Relaxed structures from a DFT study of a Si dangling bond (backed by three Si) near the interface of Si2N2O on Si(001)

They can include metastable forms and reference structures, such as a clean host or a free molecule. Learned potentials proposed many of the starting structures, and made any amorphous part.

A reaction's end (FH8N50O25Si161, net moment 1 μB), relaxed in r2SCAN:
245
Lattice="11.5491 0 0 0 11.5491 0 -0.0578 0.2343 28.0609" pbc="T T T"
O 7.339 7.495 0.092
N 11.328 0.204 0.175
N 3.517 3.303 0.375
Si 9.508 3.914 0.718
Si 10.658 7.506 0.662
Si 6.54 11.489 0.67
Si 1.385 0.319 0.902
Si 5.11 3.695 0.927
Si 5.885 7.651 0.865
Si 1.47 7.787 0.899
Si 9.696 0.093 0.981
Si 2.096 4.02 1.137
Si 1.924 9.812 2.044
Si 5.822 1.81 2.11
Si 9.621 5.894 2.088
Si 5.959 9.658 2.107
Si 5.579 5.72 2.176
Si 9.531 2.063 2.251
Si 9.702 9.742 2.347
Si 1.673 2.085 2.407
Si 1.942 5.979 2.363
Si 7.635 5.84 3.441
Si 3.906 9.766 3.395
Si 3.809 1.916 3.482
Si 7.629 1.998 3.591
Si 11.482 5.769 3.587
Si 7.746 9.649 3.619
Si 0.102 9.689 3.595
Si 11.363 2.027 3.738
Si 3.835 5.928 3.699
Si 3.827 0.054 4.894
Si 7.679 0.065 4.945
Si 3.837 3.878 4.869
Si 7.674 3.953 4.889
Si 7.674 7.713 4.928
Si 11.535 7.739 4.927
Si 3.868 7.897 4.921
Si 11.501 0.049 4.991
Si 11.477 3.938 5.039
Si 5.746 3.943 6.248
Si 1.916 0.062 6.289
Si 5.741 0.077 6.28
Si 1.928 3.893 6.266
Si 9.544 3.939 6.33
Si 9.602 7.747 6.302
Si 1.927 7.781 6.278
Si 5.763 7.805 6.314
Si 9.579 11.59 6.335
Si 1.914 1.994 7.644
Si 5.758 2.025 7.622
Si 1.94 5.822 7.613
Si 5.733 5.842 7.643
Si 9.584 1.997 7.661
Si 9.586 5.837 7.691
Si 1.897 9.696 7.658
Si 5.76 9.73 7.672
Si 9.576 9.674 7.688
Si 3.838 2.027 8.995
Si 7.66 2.007 9.014
Si 11.528 2.003 8.996
Si 0.011 5.8 8.983
Si 3.82 5.816 9.018
Si 7.65 5.832 9.03
Si -0.02 9.691 9.022
Si 3.827 9.717 9.024
Si 7.658 9.722 9.058
Si 0.005 7.722 10.322
Si 3.824 7.755 10.334
Si -0.017 0.095 10.362
Si 3.836 0.13 10.367
Si 7.662 0.12 10.409
Si -0.005 3.9 10.399
Si 3.812 3.905 10.421
Si 7.664 3.901 10.415
Si 7.645 7.764 10.36
Si 9.614 7.729 11.636
Si 9.616 0.107 11.727
Si 1.912 0.167 11.723
Si 5.721 7.725 11.709
Si 1.917 7.76 11.695
Si 5.729 0.129 11.772
Si 1.892 3.9 11.82
Si 5.734 3.879 11.792
Si 9.614 3.894 11.765
Si 9.627 9.656 12.946
Si 1.906 9.745 12.952
Si 5.698 9.677 12.985
Si 5.749 5.815 13.116
Si 1.922 5.874 13.117
Si 9.577 5.861 13.059
Si 9.659 1.982 13.179
Si 1.89 1.997 13.263
Si 5.722 2.01 13.257
Si 7.671 9.543 14.204
Si 3.774 9.7 14.336
Si 0.002 9.828 14.278
Si 11.493 5.995 14.39
Si 7.737 1.938 14.528
Si 3.853 5.803 14.509
Si 7.68 5.776 14.47
Si -0.031 2.041 14.693
Si 3.79 1.986 14.709
Si 7.663 11.367 15.593
Si 7.603 7.75 15.732
Si 3.778 7.807 15.718
Si -0.018 8 15.667
Si 0.003 4.192 15.847
Si 7.826 3.888 15.903
Si 3.799 11.441 15.909
Si 11.44 11.494 15.941
Si 3.809 4.005 16.084
Si 9.561 8.222 16.909
Si 5.849 10.692 16.893
Si 1.857 7.869 17.082
Si 5.653 8.178 17.057
Si 5.899 3.669 17.22
Si 9.369 11.119 17.168
Si 9.741 4.418 17.322
Si 1.802 4.646 17.322
Si 1.828 11.104 17.256
O 9.294 1.008 18.001
N 1.692 6.306 18.023
N 1.903 9.447 17.983
N 9.106 9.59 18.053
N 6.088 2.193 18.254
H 10.086 3.346 18.28
O 5.321 7.266 18.423
O 1.495 3.501 18.477
Si 9.775 6.581 18.464
N 1.932 0.658 18.599
N 6.315 4.694 18.615
Si 6.157 0.495 18.722
N 8.265 7.155 19.088
Si 1.729 2.204 19.411
Si 5.506 5.976 19.415
Si 8.854 1.457 19.485
Si 6.648 3.263 19.496
Si 8.303 8.849 19.481
N 11.026 7.041 19.645
N 4.857 11.21 19.597
Si 3.317 0.343 19.709
Si 1.122 6.551 19.68
Si 1.656 9.457 19.69
N 7.5 0.477 19.87
H 7.916 6.672 19.911
O 6.818 9.387 19.932
N 3.376 2.052 19.954
N 8.247 3.017 19.959
N 4.116 5.133 19.99
O 0.079 9.652 20.044
N 2.108 7.911 20.337
O 10.124 1.167 20.448
N 2.519 10.634 20.611
Si 4.126 3.408 20.659
Si 10.85 8.391 20.729
Si 5.51 10.013 20.749
O 5.718 3.114 20.836
N 1.351 5.299 20.766
O 6.278 6.48 20.815
N 0.81 2.48 20.922
N 9.231 8.783 20.946
Si 3.004 5.467 21.236
N 4.726 8.592 21.435
Si 7.489 0.338 21.589
Si 10.849 2.072 21.59
Si 8.429 3.267 21.676
O 10.04 3.499 21.778
Si 1.353 3.884 21.776
Si 3.073 8.13 21.807
N 3.071 3.874 21.875
N 6.016 11.147 21.984
H 7.69 4.442 22.116
Si 5.913 7.45 22.096
O -0.029 8.165 22.196
Si 2.407 10.784 22.288
N 8.709 10.978 22.336
N 8.032 1.773 22.483
N 3.056 6.579 22.508
Si 8.686 9.294 22.483
N 7.166 8.482 22.741
O 3.599 11.727 22.745
O 1.071 11.45 22.849
N 2.567 9.256 22.984
Si 5.125 0.342 23.218
N 10.743 1.435 23.217
Si 9.135 0.722 23.402
N 5.133 2.052 23.386
H 6.002 2.567 23.425
N 0.788 4.237 23.387
N 5.393 6.366 23.435
H 6.765 8.842 23.608
Si 11.101 8.064 23.762
Si 0.809 1.114 23.9
O 7.952 6.062 23.868
N 9.739 9.125 23.917
N 2.161 2.176 23.985
Si 3.789 5.97 23.973
N 10.526 6.498 23.979
Si 3.821 2.618 24.303
Si 11.298 5.068 24.362
N 3.485 4.332 24.462
Si 6.524 5.973 24.602
Si 2.177 9.341 24.645
Si 1.852 3.776 24.747
N 5.426 11.363 24.807
Si 9.199 5.944 24.852
N 0.887 8.167 24.86
H 1.702 10.655 24.949
N 8.519 11.573 24.898
N 9.872 4.355 25.035
H 5.254 10.412 25.106
O 6.555 4.481 25.237
Si 9.195 10.039 25.273
N 3.255 6.81 25.379
O 0.559 0.699 25.454
N 0.865 5.358 25.721
O 6.385 7.136 25.749
O 3.448 9.324 25.73
Si 1.558 6.925 25.861
N 4.123 2.064 25.969
Si 5.42 0.977 26.061
N 6.866 1.96 26.146
O 8.043 9.21 26.087
O 8.845 6.698 26.242
N 9.793 1.726 26.332
O 10.399 10.481 26.284
Si 8.254 0.978 26.364
N 1.636 3.151 26.387
Si 10.976 0.464 26.546
Si 9.768 3.417 26.453
Si 6.881 3.627 26.602
Si 7.646 7.731 26.585
Si 3.584 7.961 26.622
Si 2.954 2.382 27.165
Si 0.814 4.366 27.261
N 8.379 3.882 27.371
N 2.053 7.622 27.381
F 11.015 6.709 27.479
O 5.454 11.657 27.453
O 5.792 4.24 27.589
N 10.802 3.947 27.7
O 4.733 8.087 27.721
O 2.447 0.955 27.822
N 8.141 0.281 28.004
H 9.802 8.729 27.969

A reaction's end (FH8N50O25Si161, net moment 1 μB), relaxed in r2SCAN:
245
Lattice="11.5491 0 0 0 11.5491 0 -0.0578 0.2343 28.0609" pbc="T T T"
O 7.345 7.493 0.111
N 11.321 0.21 0.163
N 3.496 3.316 0.361
Si 9.48 3.893 0.727
Si 6.528 11.481 0.67
Si 1.381 0.317 0.898
Si 5.094 3.691 0.924
Si 5.885 7.63 0.883
Si 1.385 7.74 0.938
Si 9.688 0.087 0.987
Si 2.071 4.006 1.145
Si 10.539 7.733 1.246
Si 1.891 9.795 2.049
Si 5.813 1.803 2.106
Si 9.602 5.807 2.138
Si 5.954 9.644 2.106
Si 5.583 5.699 2.194
Si 9.53 2.047 2.258
Si 9.736 9.666 2.261
Si 1.666 2.071 2.415
Si 1.932 5.953 2.381
Si 3.891 9.751 3.386
Si 3.805 1.906 3.487
Si 7.626 5.792 3.478
Si 7.624 1.976 3.593
Si 11.479 5.759 3.614
Si 7.773 9.612 3.583
Si 0.081 9.733 3.62
Si 3.831 5.911 3.706
Si 11.361 2.028 3.753
Si 3.836 3.864 4.881
Si 7.667 3.915 4.914
Si 7.679 7.695 4.924
Si 11.531 7.752 4.922
Si 3.863 7.886 4.922
Si 3.827 11.587 4.892
Si 7.697 11.575 4.92
Si 11.515 0.065 5.022
Si 11.489 3.927 5.065
Si 1.927 0.064 6.306
Si 5.755 0.054 6.264
Si 1.935 3.877 6.287
Si 5.742 3.919 6.265
Si 9.547 3.923 6.343
Si 9.604 7.74 6.304
Si 1.921 7.778 6.28
Si 5.765 7.795 6.308
Si 9.58 11.588 6.341
Si 5.761 1.996 7.624
Si 1.942 5.818 7.616
Si 5.735 5.832 7.643
Si 1.929 1.984 7.667
Si 9.582 1.986 7.674
Si 9.587 5.83 7.693
Si 1.902 9.691 7.663
Si 5.762 9.717 7.67
Si 9.577 9.668 7.689
Si -0.017 1.993 9.002
Si 3.851 2.013 9.008
Si 7.66 1.998 9.022
Si 0.012 5.793 8.984
Si 3.824 5.81 9.02
Si 7.651 5.826 9.031
Si -0.018 9.685 9.024
Si 3.831 9.709 9.028
Si 7.659 9.715 9.059
Si 0.007 7.715 10.323
Si 3.828 7.748 10.337
Si -0.015 0.087 10.368
Si 3.841 0.118 10.377
Si 7.663 0.112 10.414
Si -0.002 3.894 10.401
Si 3.821 3.899 10.423
Si 7.663 3.897 10.418
Si 7.646 7.758 10.361
Si 9.616 7.724 11.637
Si 9.617 0.101 11.732
Si 1.915 0.16 11.727
Si 5.724 7.72 11.713
Si 1.919 7.755 11.696
Si 5.732 0.123 11.78
Si 1.897 3.895 11.818
Si 5.737 3.878 11.797
Si 9.615 3.89 11.765
Si 9.629 9.65 12.948
Si 1.909 9.738 12.955
Si 5.7 9.671 12.99
Si 5.751 5.811 13.121
Si 1.925 5.869 13.117
Si 9.578 5.856 13.06
Si 9.66 1.979 13.18
Si 1.892 1.994 13.264
Si 5.724 2.008 13.259
Si 7.673 9.538 14.207
Si 3.777 9.697 14.34
Si 0.003 9.824 14.279
Si 11.495 5.99 14.389
Si 7.738 1.938 14.53
Si 3.854 5.801 14.512
Si 7.682 5.774 14.473
Si -0.03 2.04 14.692
Si 3.792 1.986 14.709
Si 7.665 11.367 15.591
Si 7.603 7.747 15.735
Si 3.782 7.804 15.721
Si -0.015 7.996 15.665
Si 0.004 4.19 15.849
Si 7.826 3.887 15.907
Si 3.801 11.443 15.908
Si 11.441 11.495 15.938
Si 3.808 4.003 16.087
Si 9.564 8.221 16.904
Si 5.851 10.693 16.892
Si 1.859 7.871 17.079
Si 5.655 8.178 17.063
Si 5.898 3.675 17.223
Si 9.371 11.122 17.163
Si 9.742 4.418 17.324
Si 1.801 4.649 17.325
Si 1.83 11.112 17.251
O 9.292 1.012 17.998
N 1.694 6.308 18.027
N 1.908 9.452 17.975
N 9.109 9.591 18.047
N 6.087 2.199 18.259
H 10.087 3.351 18.288
O 5.322 7.273 18.435
O 1.489 3.517 18.493
Si 9.774 6.582 18.46
N 1.935 0.673 18.592
N 6.307 4.698 18.622
Si 6.16 0.501 18.718
N 8.264 7.156 19.087
Si 1.729 2.214 19.416
Si 5.505 5.981 19.424
Si 8.853 1.467 19.48
Si 6.642 3.269 19.502
Si 8.304 8.852 19.468
N 11.025 7.048 19.64
N 4.861 11.219 19.596
Si 3.32 0.354 19.699
Si 1.12 6.559 19.68
Si 1.658 9.461 19.678
N 7.502 0.486 19.869
H 7.918 6.677 19.914
O 6.822 9.395 19.921
N 3.374 2.062 19.959
N 8.244 3.025 19.964
N 4.11 5.144 20.003
O 0.08 9.661 20.024
N 2.111 7.918 20.334
O 10.126 1.175 20.442
N 2.519 10.642 20.592
Si 4.119 3.419 20.664
Si 10.85 8.404 20.713
Si 5.516 10.014 20.738
O 5.712 3.123 20.843
N 1.341 5.319 20.785
O 6.281 6.47 20.831
N 0.81 2.494 20.937
N 9.232 8.795 20.934
Si 2.999 5.478 21.25
N 4.738 8.586 21.414
Si 7.489 0.345 21.585
Si 10.847 2.076 21.587
Si 8.432 3.276 21.68
O 10.044 3.503 21.785
Si 1.339 3.907 21.788
Si 3.086 8.135 21.797
N 3.058 3.882 21.88
N 6.023 11.142 21.981
H 7.693 4.449 22.126
Si 5.913 7.452 22.102
O -0.024 8.19 22.179
Si 2.426 10.796 22.264
N 8.708 10.986 22.333
N 8.034 1.78 22.484
N 3.052 6.593 22.52
Si 8.686 9.301 22.468
O 3.606 0.221 22.692
N 7.168 8.488 22.737
O 1.074 11.423 22.842
N 2.632 9.283 22.969
Si 5.125 0.341 23.206
N 10.75 1.427 23.21
Si 9.134 0.727 23.398
N 5.164 2.051 23.386
H 6.041 2.552 23.432
N 0.795 4.27 23.433
N 5.377 6.392 23.462
H 6.769 8.85 23.605
Si 11.112 8.082 23.743
Si 0.811 1.089 23.883
O 7.941 6.082 23.873
N 9.741 9.142 23.901
N 2.185 2.137 23.961
Si 3.769 5.984 23.998
N 10.522 6.52 23.97
Si 3.86 2.616 24.299
N 3.483 4.323 24.449
Si 11.308 5.111 24.425
Si 6.518 5.983 24.617
Si 2.236 9.359 24.623
Si 1.874 3.694 24.682
Si 9.195 5.951 24.844
N 0.935 8.21 24.789
N 5.389 11.358 24.801
H 1.816 10.694 24.941
N 8.512 11.58 24.901
N 9.863 4.359 25.016
H 5.197 10.411 25.102
O 6.546 4.481 25.231
Si 9.164 10.04 25.245
O 0.559 0.702 25.445
N 3.211 6.784 25.425
O 3.481 9.291 25.736
O 6.403 7.136 25.774
N 0.687 5.524 25.865
Si 1.506 6.995 25.879
N 4.111 2.072 25.966
Si 5.401 0.97 26.062
N 6.846 1.956 26.136
O 8.083 9.18 26.108
N 9.782 1.748 26.317
N 1.614 3.227 26.345
O 8.849 6.628 26.279
O 10.398 10.507 26.26
Si 8.241 0.991 26.37
Si 9.749 3.447 26.447
Si 10.977 0.519 26.545
Si 6.861 3.624 26.598
Si 7.677 7.699 26.614
Si 3.551 7.943 26.662
H 10.842 9.193 26.73
F 10.77 8.22 26.815
Si 2.929 2.422 27.146
Si 0.789 4.421 27.264
N 8.355 3.866 27.371
N 1.983 7.682 27.4
O 5.44 11.649 27.45
O 5.768 4.234 27.579
N 10.774 3.993 27.698
O 2.397 0.998 27.786
O 4.705 8.023 27.756
N 8.133 0.286 27.997

A reaction's end (FH8N50O25Si161, net moment 1 μB), relaxed in r2SCAN:
245
Lattice="11.5491 0 0 0 11.5491 0 -0.0578 0.2343 28.0609" pbc="T T T"
O 7.342 7.462 0.076
N 11.323 0.254 0.177
N 3.5 3.338 0.355
Si 1.162 8.273 0.491
Si 9.488 3.913 0.705
Si 6.54 11.485 0.673
Si 1.378 0.365 0.914
Si 5.1 3.701 0.921
Si 5.894 7.622 0.853
Si 9.699 0.112 0.986
Si 2.086 4.061 1.118
Si 10.417 7.828 1.077
Si 5.814 1.813 2.104
Si 9.604 5.856 2.095
Si 5.974 9.639 2.093
Si 1.926 9.856 2.09
Si 9.522 2.076 2.248
Si 5.588 5.71 2.188
Si 9.749 9.717 2.311
Si 1.671 2.131 2.414
Si 1.957 5.971 2.388
Si 3.925 9.756 3.396
Si 3.807 1.928 3.482
Si 7.635 5.815 3.463
Si 7.621 2.002 3.592
Si 11.485 5.82 3.58
Si 7.771 9.637 3.598
Si 0.108 9.777 3.641
Si 11.358 2.072 3.739
Si 3.845 5.929 3.708
Si 3.831 0.057 4.889
Si 7.69 0.053 4.925
Si 3.843 3.877 4.884
Si 7.669 3.942 4.909
Si 7.685 7.711 4.923
Si -0.007 7.788 4.926
Si 3.878 7.898 4.93
Si 11.515 0.109 5.024
Si 11.482 3.979 5.041
Si 1.93 0.088 6.302
Si 5.753 0.078 6.269
Si 9.578 0.065 6.339
Si 1.93 3.909 6.271
Si 5.749 3.942 6.267
Si 9.547 3.954 6.337
Si 1.932 7.795 6.28
Si 5.776 7.808 6.315
Si 9.609 7.76 6.303
Si 5.762 2.018 7.627
Si 1.944 5.836 7.618
Si 5.739 5.848 7.649
Si 1.925 2.012 7.657
Si 9.586 2.012 7.669
Si 9.59 5.852 7.696
Si 1.902 9.711 7.659
Si 5.765 9.735 7.671
Si 9.581 9.69 7.686
Si -0.016 2.01 9
Si 3.847 2.036 9.004
Si 7.663 2.017 9.021
Si 0.015 5.808 8.986
Si 3.825 5.825 9.022
Si 7.655 5.842 9.036
Si -0.016 9.699 9.022
Si 3.832 9.725 9.025
Si 7.663 9.731 9.058
Si 0.008 7.73 10.324
Si 3.828 7.763 10.336
Si -0.014 0.101 10.365
Si 3.839 0.135 10.371
Si 7.667 0.127 10.412
Si -0.001 3.907 10.403
Si 3.82 3.914 10.427
Si 7.666 3.91 10.421
Si 7.648 7.774 10.363
Si 9.617 7.734 11.639
Si 9.62 0.111 11.731
Si 1.915 0.171 11.726
Si 5.723 7.732 11.712
Si 1.919 7.765 11.697
Si 5.732 0.135 11.775
Si 1.896 3.905 11.821
Si 5.738 3.888 11.798
Si 9.617 3.899 11.768
Si 9.629 9.66 12.949
Si 1.908 9.748 12.955
Si 5.699 9.683 12.988
Si 5.752 5.822 13.12
Si 1.924 5.879 13.118
Si 9.579 5.865 13.061
Si 9.662 1.986 13.181
Si 1.892 2.002 13.265
Si 5.725 2.016 13.26
Si 7.671 9.545 14.206
Si 3.775 9.703 14.339
Si 0.003 9.829 14.281
Si 11.496 5.996 14.392
Si 7.739 1.941 14.53
Si 3.854 5.805 14.511
Si 7.682 5.779 14.473
Si -0.029 2.043 14.695
Si 3.792 1.989 14.711
Si 7.662 11.369 15.594
Si 3.779 7.808 15.719
Si 7.603 7.752 15.734
Si -0.017 8.001 15.668
Si 0.003 4.193 15.85
Si 7.826 3.889 15.906
Si 3.799 11.445 15.911
Si 11.441 11.495 15.942
Si 3.808 4.007 16.086
Si 9.561 8.222 16.909
Si 5.848 10.693 16.894
Si 1.857 7.868 17.082
Si 5.653 8.178 17.059
Si 5.898 3.67 17.222
Si 9.368 11.119 17.166
Si 9.741 4.419 17.325
Si 1.8 4.645 17.326
Si 1.828 11.104 17.258
O 9.289 1.009 17.997
N 1.688 6.305 18.027
N 1.908 9.446 17.981
N 9.104 9.591 18.052
N 6.084 2.193 18.257
H 10.088 3.348 18.282
O 5.318 7.266 18.425
O 1.495 3.501 18.484
Si 9.772 6.582 18.464
N 1.928 0.654 18.605
N 6.312 4.694 18.618
Si 6.154 0.495 18.722
N 8.261 7.155 19.087
Si 1.728 2.201 19.415
Si 5.502 5.975 19.416
Si 8.851 1.456 19.482
Si 6.645 3.263 19.499
Si 8.301 8.849 19.478
N 11.02 7.046 19.646
N 4.856 11.208 19.6
Si 3.315 0.338 19.712
Si 1.114 6.555 19.681
Si 1.655 9.454 19.686
N 7.498 0.476 19.869
H 7.911 6.673 19.911
O 6.815 9.382 19.93
N 3.374 2.047 19.957
N 8.246 3.015 19.956
N 4.108 5.132 19.987
O 0.076 9.656 20.027
N 2.104 7.909 20.339
O 10.124 1.162 20.44
N 2.519 10.625 20.61
Si 4.12 3.407 20.656
Si 10.847 8.402 20.725
Si 5.509 10.006 20.746
O 5.713 3.117 20.838
N 1.336 5.303 20.77
O 6.273 6.473 20.819
N 0.808 2.479 20.929
N 9.228 8.788 20.942
Si 2.995 5.466 21.231
N 4.726 8.583 21.429
Si 7.488 0.335 21.587
Si 10.846 2.061 21.587
Si 8.433 3.265 21.672
O 10.046 3.491 21.777
Si 1.34 3.892 21.775
Si 3.074 8.124 21.809
N 3.057 3.872 21.867
N 6.022 11.132 21.985
H 7.692 4.44 22.105
Si 5.91 7.444 22.099
O -0.023 8.198 22.191
Si 2.415 10.77 22.286
N 8.709 10.978 22.333
N 8.033 1.773 22.478
N 3.045 6.571 22.508
Si 8.681 9.293 22.482
N 7.168 8.469 22.745
O 3.605 11.725 22.723
O 1.066 11.413 22.846
N 2.592 9.25 22.996
Si 5.127 0.316 23.219
N 10.746 1.419 23.211
Si 9.127 0.72 23.403
N 5.159 2.028 23.383
H 6.037 2.528 23.425
N 0.8 4.248 23.418
N 5.376 6.368 23.441
H 6.802 8.774 23.649
O 7.923 6.028 23.812
Si 11.09 8.071 23.751
Si 0.803 1.077 23.893
N 10.517 6.49 23.918
N 9.732 9.131 23.915
N 2.186 2.119 23.96
Si 3.776 5.955 23.97
Si 3.859 2.595 24.298
N 3.486 4.302 24.435
Si 11.304 5.089 24.395
Si 6.517 5.957 24.596
Si 1.876 3.678 24.67
Si 2.186 9.35 24.654
Si 9.183 5.915 24.774
N 5.396 11.349 24.816
N 0.874 8.199 24.854
N 8.494 11.582 24.892
N 9.862 4.334 24.986
H 1.771 10.687 24.95
H 5.267 10.392 25.119
O 6.541 4.458 25.219
Si 9.17 10.042 25.27
N 3.225 6.77 25.383
O 0.558 0.708 25.457
N 0.684 5.501 25.831
Si 1.532 6.949 25.848
O 6.41 7.106 25.751
O 3.425 9.281 25.769
N 4.118 2.066 25.969
O 7.997 9.187 26.021
Si 5.408 0.965 26.072
N 6.849 1.953 26.152
O 8.85 6.62 26.188
N 9.783 1.746 26.324
N 1.625 3.225 26.34
O 10.358 10.525 26.279
Si 8.249 0.984 26.364
Si 9.75 3.44 26.431
Si 10.965 0.487 26.548
Si 6.864 3.623 26.596
Si 7.693 7.698 26.575
Si 3.557 7.905 26.646
Si 2.937 2.427 27.146
Si 0.792 4.419 27.243
N 8.361 3.884 27.359
N 2.021 7.554 27.401
O 5.443 11.648 27.463
O 5.778 4.246 27.579
F 9.802 8.285 27.634
N 10.778 4.002 27.679
O 4.718 8.021 27.728
H 0.559 9.583 27.661
O 2.411 1.013 27.807
N 8.139 0.288 28.007

A reaction's end (FH8N50O25Si161, net moment 1 μB), relaxed in r2SCAN:
245
Lattice="11.5491 0 0 0 11.5491 0 -0.0578 0.2343 28.0609" pbc="T T T"
O 7.329 7.469 0.094
N 11.34 0.23 0.181
N 3.516 3.304 0.379
Si 9.499 3.951 0.712
Si 6.543 11.491 0.672
Si 1.397 0.31 0.913
Si 5.111 3.696 0.927
Si 5.866 7.635 0.873
Si 1.362 7.765 0.918
Si 9.708 0.128 0.993
Si 2.093 4.013 1.146
Si 10.49 7.861 1.167
Si 5.827 1.813 2.11
Si 9.611 5.891 2.108
Si 5.958 9.653 2.1
Si 1.902 9.796 2.053
Si 9.543 2.097 2.244
Si 5.578 5.711 2.192
Si 9.729 9.736 2.305
Si 1.677 2.079 2.417
Si 1.919 5.973 2.366
Si 3.899 9.763 3.387
Si 3.815 1.922 3.488
Si 7.633 5.822 3.46
Si 7.639 2.004 3.588
Si 11.474 5.774 3.606
Si 7.762 9.639 3.598
Si 0.095 9.747 3.629
Si 11.367 2.048 3.748
Si 3.82 5.93 3.696
Si 3.832 0.054 4.891
Si 7.696 0.055 4.924
Si 3.836 3.884 4.875
Si 7.67 3.944 4.904
Si 7.679 7.712 4.924
Si 11.532 7.764 4.923
Si 3.866 7.899 4.92
Si 11.52 0.084 5.022
Si 11.483 3.947 5.059
Si 1.932 0.083 6.305
Si 5.756 0.077 6.266
Si 9.583 0.053 6.339
Si 1.933 3.898 6.28
Si 5.743 3.943 6.257
Si 9.544 3.94 6.341
Si 1.923 7.791 6.277
Si 5.766 7.808 6.308
Si 9.604 7.753 6.304
Si 5.76 2.02 7.621
Si 1.943 5.833 7.616
Si 5.736 5.847 7.644
Si 1.928 2.004 7.663
Si 9.582 2.001 7.671
Si 9.588 5.844 7.694
Si 1.902 9.706 7.659
Si 5.764 9.734 7.667
Si 9.578 9.682 7.688
Si -0.018 2.007 9
Si 3.85 2.032 9.006
Si 7.659 2.013 9.02
Si 0.013 5.806 8.984
Si 3.825 5.824 9.02
Si 7.652 5.838 9.032
Si -0.017 9.698 9.022
Si 3.832 9.723 9.024
Si 7.66 9.728 9.057
Si 0.008 7.728 10.323
Si 3.829 7.762 10.335
Si -0.015 0.1 10.366
Si 3.84 0.133 10.372
Si 7.662 0.125 10.411
Si -0.002 3.906 10.401
Si 3.82 3.913 10.425
Si 7.664 3.908 10.418
Si 7.647 7.771 10.36
Si 9.616 7.735 11.636
Si 9.617 0.112 11.729
Si 1.915 0.171 11.725
Si 5.724 7.731 11.711
Si 1.92 7.766 11.695
Si 5.731 0.134 11.777
Si 1.896 3.906 11.82
Si 5.738 3.888 11.798
Si 9.615 3.9 11.766
Si 9.628 9.661 12.947
Si 1.909 9.749 12.954
Si 5.701 9.682 12.988
Si 5.752 5.822 13.119
Si 1.925 5.88 13.117
Si 9.577 5.867 13.058
Si 9.66 1.987 13.179
Si 1.892 2.003 13.264
Si 5.724 2.016 13.259
Si 7.673 9.548 14.207
Si 3.777 9.705 14.337
Si 0.002 9.832 14.278
Si 11.494 6 14.388
Si 7.738 1.944 14.53
Si 3.855 5.809 14.51
Si 7.683 5.782 14.472
Si -0.03 2.046 14.692
Si 3.792 1.992 14.71
Si 7.665 11.373 15.596
Si 3.78 7.812 15.719
Si 7.603 7.755 15.734
Si -0.018 8.005 15.666
Si 0.003 4.198 15.845
Si 7.827 3.893 15.904
Si 3.801 11.447 15.908
Si 11.44 11.499 15.939
Si 3.811 4.011 16.085
Si 9.561 8.227 16.909
Si 5.849 10.697 16.893
Si 1.857 7.875 17.079
Si 5.654 8.183 17.06
Si 5.9 3.677 17.222
Si 9.371 11.122 17.169
Si 9.743 4.421 17.323
Si 1.801 4.653 17.318
Si 1.829 11.11 17.251
O 9.294 1.011 18.004
N 1.692 6.312 18.022
N 1.903 9.454 17.98
N 9.105 9.594 18.056
N 6.089 2.199 18.256
H 10.086 3.352 18.286
O 5.323 7.274 18.43
O 1.492 3.509 18.473
Si 9.771 6.584 18.459
N 1.933 0.664 18.593
N 6.314 4.7 18.621
Si 6.156 0.501 18.722
N 8.262 7.157 19.09
Si 1.728 2.209 19.402
Si 5.507 5.984 19.421
Si 8.852 1.459 19.487
Si 6.646 3.268 19.498
Si 8.296 8.852 19.479
N 11.022 7.045 19.64
N 4.854 11.218 19.597
Si 3.314 0.351 19.705
Si 1.12 6.557 19.677
Si 1.651 9.465 19.685
N 7.498 0.481 19.874
N 3.374 2.061 19.949
H 7.919 6.675 19.916
O 6.812 9.393 19.929
N 8.245 3.019 19.962
N 4.117 5.144 19.998
O 0.072 9.66 20.033
N 2.102 7.92 20.335
O 10.119 1.167 20.454
N 2.513 10.643 20.607
Si 4.124 3.416 20.657
Si 10.843 8.399 20.715
Si 5.506 10.021 20.745
O 5.716 3.119 20.839
N 1.351 5.303 20.761
O 6.277 6.486 20.828
N 0.808 2.481 20.913
N 9.223 8.786 20.948
Si 3.001 5.474 21.242
N 4.72 8.599 21.43
Si 7.486 0.342 21.592
Si 10.85 2.075 21.59
Si 8.428 3.265 21.677
O 10.038 3.501 21.78
Si 1.354 3.883 21.764
Si 3.065 8.138 21.805
N 3.07 3.878 21.876
N 6.013 11.152 21.985
H 7.689 4.44 22.118
Si 5.901 7.463 22.098
O -0.032 8.175 22.181
Si 2.408 10.797 22.283
N 8.705 10.982 22.345
N 8.03 1.775 22.49
N 3.036 6.59 22.514
Si 8.68 9.299 22.485
O 3.596 0.202 22.727
N 7.151 8.501 22.743
O 1.071 11.457 22.849
N 2.583 9.273 22.983
Si 5.119 0.353 23.214
N 10.743 1.44 23.219
Si 9.137 0.726 23.407
N 5.133 2.062 23.392
H 6.003 2.575 23.43
N 0.785 4.225 23.37
N 5.361 6.391 23.447
H 6.716 8.928 23.562
Si 11.102 8.07 23.742
O 7.914 6.077 23.835
Si 0.811 1.121 23.901
N 9.737 9.123 23.92
N 2.161 2.183 23.991
Si 3.756 5.989 23.991
N 10.52 6.494 23.955
Si 3.818 2.628 24.308
Si 11.298 5.058 24.335
N 3.48 4.342 24.468
Si 6.494 5.971 24.592
Si 2.177 9.341 24.641
Si 1.846 3.788 24.756
Si 9.178 5.906 24.763
N 0.892 8.166 24.817
N 5.413 11.362 24.802
H 1.697 10.653 24.943
N 8.535 11.575 24.913
N 9.854 4.344 24.994
H 5.199 10.42 25.104
O 6.558 4.484 25.226
Si 9.222 10.045 25.284
N 3.211 6.812 25.404
O 0.558 0.703 25.453
N 0.881 5.324 25.681
O 6.414 7.126 25.749
O 3.42 9.319 25.759
Si 1.494 6.934 25.871
N 4.127 2.07 25.973
Si 5.421 0.978 26.057
N 6.87 1.962 26.137
O 8.099 9.193 26.125
O 8.869 6.679 26.215
N 9.802 1.745 26.347
O 10.418 10.484 26.302
Si 8.263 0.988 26.375
N 1.634 3.136 26.395
Si 9.757 3.437 26.441
Si 10.988 0.474 26.557
Si 6.871 3.627 26.598
Si 7.64 7.736 26.598
H 10.098 6.902 26.71
Si 3.528 7.953 26.655
F 11.06 7.08 26.943
Si 2.959 2.377 27.175
Si 0.827 4.36 27.257
N 8.369 3.902 27.356
N 1.982 7.623 27.399
O 5.465 11.657 27.447
O 5.782 4.244 27.579
N 10.781 4.058 27.658
O 4.707 8.045 27.727
O 2.462 0.948 27.833
N 8.147 0.296 28.01
